Relaxed structures: R-3m Sb(0001) on Pmmn Cu3Al(100)

4 cells of Sb(0001) on 3 of Cu3Al(100), with [1-210] along [001]; the film is strained by +3.9% and +1.9% in the plane and −4.0% along its normal. The learned potential PET-MAD placed the film on the substrate, for up to three pairs of terminations. DFT then relaxed up to 6 Å on each side of the interface, with the rest of the substrate held and the rest of the film rigid, and the same atoms of each slab alone.

The interface (Al18Cu54Sb32), relaxed in r2SCAN+rVV10:
104
Lattice="4.4982 0 0 0 15.2882 0 0 0 38.4" pbc="T T F"
Al 3.758 2.546 6.68
Al 3.758 7.642 6.68
Al 3.758 12.738 6.68
Cu 1.508 1.272 6.772
Cu 1.505 3.82 6.773
Cu 3.753 5.094 6.772
Cu 1.508 6.368 6.772
Cu 1.505 8.916 6.773
Cu 3.753 10.19 6.772
Cu 1.508 11.464 6.772
Cu 1.505 14.012 6.773
Cu 3.753 15.286 6.772
Al 0.734 -0.001 8.836
Cu 2.978 1.283 8.846
Cu 0.72 2.546 8.849
Cu 2.976 3.812 8.844
Al 0.734 5.096 8.836
Cu 2.978 6.379 8.846
Cu 0.72 7.642 8.849
Cu 2.976 8.908 8.844
Al 0.734 10.192 8.836
Cu 2.978 11.475 8.846
Cu 0.72 12.738 8.849
Cu 2.976 14.004 8.844
Cu 3.748 -0.001 10.913
Cu 1.504 1.27 10.916
Al 3.743 2.549 10.918
Cu 1.504 3.824 10.915
Cu 3.748 5.095 10.913
Cu 1.504 6.366 10.916
Al 3.743 7.645 10.918
Cu 1.504 8.92 10.915
Cu 3.748 10.191 10.913
Cu 1.504 11.462 10.916
Al 3.743 12.741 10.918
Cu 1.504 14.016 10.915
Cu 2.98 1.285 13
Cu 0.749 2.548 12.998
Cu 2.989 3.816 13.006
Al 0.741 5.098 13.008
Cu 2.985 6.372 13.006
Cu 0.754 7.638 13
Cu 2.981 8.912 13.003
Al 0.725 10.188 13.001
Cu 2.975 11.464 12.99
Cu 0.748 12.741 12.981
Cu 2.969 14.008 12.991
Al 0.733 15.285 12.999
Al 3.749 12.736 15.05
Cu 1.5 1.265 15.066
Al 3.755 2.543 15.12
Cu 1.524 3.815 15.081
Cu 3.753 5.094 15.074
Cu 1.522 6.375 15.101
Al 3.756 7.647 15.1
Cu 1.499 8.923 15.064
Cu 3.713 10.194 15.086
Cu 1.499 11.47 15.067
Cu 1.497 14.005 15.088
Cu 3.715 15.284 15.057
Al 0.783 5.088 17.129
Al 0.703 10.213 17.115
Al 0.691 15.27 17.113
Cu 2.984 1.26 17.181
Cu 0.751 2.553 17.182
Cu 2.993 3.812 17.208
Cu 3.002 6.388 17.197
Cu 0.739 7.643 17.183
Cu 2.985 8.909 17.181
Cu 2.948 11.465 17.17
Cu 0.738 12.73 17.172
Cu 2.96 14.016 17.157
Sb 3.739 12.751 19.414
Sb 1.582 1.396 19.493
Sb 3.679 5.11 19.523
Sb 1.595 8.824 19.493
Sb 3.82 10.229 20.987
Sb 1.482 14.101 20.961
Sb 3.804 2.612 21.075
Sb 1.463 6.374 21.089
Sb 3.749 7.583 23.036
Sb 1.521 11.397 23.022
Sb 3.773 15.214 23.022
Sb 1.522 3.755 23.051
Sb 1.514 1.234 24.537
Sb 3.763 5.056 24.537
Sb 1.514 8.878 24.537
Sb 3.763 12.7 24.537
Sb 3.763 2.519 26.701
Sb 1.514 6.341 26.701
Sb 3.763 10.163 26.701
Sb 1.514 13.985 26.701
Sb 1.513 3.777 28.136
Sb 3.762 7.599 28.136
Sb 1.513 11.421 28.136
Sb 3.762 15.243 28.136
Sb 1.517 1.212 30.404
Sb 3.766 5.034 30.404
Sb 1.517 8.856 30.404
Sb 3.766 12.678 30.404
Sb 3.768 2.468 31.852
Sb 1.519 6.29 31.852
Sb 3.768 10.112 31.852
Sb 1.519 13.934 31.852

The strained slab of R-3m Sb(0001) alone (Sb32), relaxed in r2SCAN+rVV10:
32
Lattice="4.4982 0 0 0 15.2882 0 0 0 25.6" pbc="T T F"
Sb 1.504 1.26 6.541
Sb 3.753 5.082 6.541
Sb 1.504 8.904 6.541
Sb 3.753 12.726 6.541
Sb 3.753 2.532 8.02
Sb 1.504 6.354 8.02
Sb 3.753 10.176 8.02
Sb 1.504 13.998 8.02
Sb 1.503 3.781 10.249
Sb 3.752 7.603 10.249
Sb 1.503 11.425 10.249
Sb 3.752 15.247 10.249
Sb 1.503 1.229 11.715
Sb 3.752 5.051 11.715
Sb 1.503 8.873 11.715
Sb 3.752 12.695 11.715
Sb 3.752 2.514 13.879
Sb 1.502 6.336 13.879
Sb 3.752 10.158 13.879
Sb 1.502 13.98 13.879
Sb 1.502 3.772 15.315
Sb 3.751 7.594 15.315
Sb 1.502 11.416 15.315
Sb 3.751 15.238 15.315
Sb 1.506 1.207 17.582
Sb 3.755 5.029 17.582
Sb 1.506 8.851 17.582
Sb 3.755 12.673 17.582
Sb 3.757 2.463 19.03
Sb 1.508 6.285 19.03
Sb 3.757 10.107 19.03
Sb 1.508 13.929 19.03
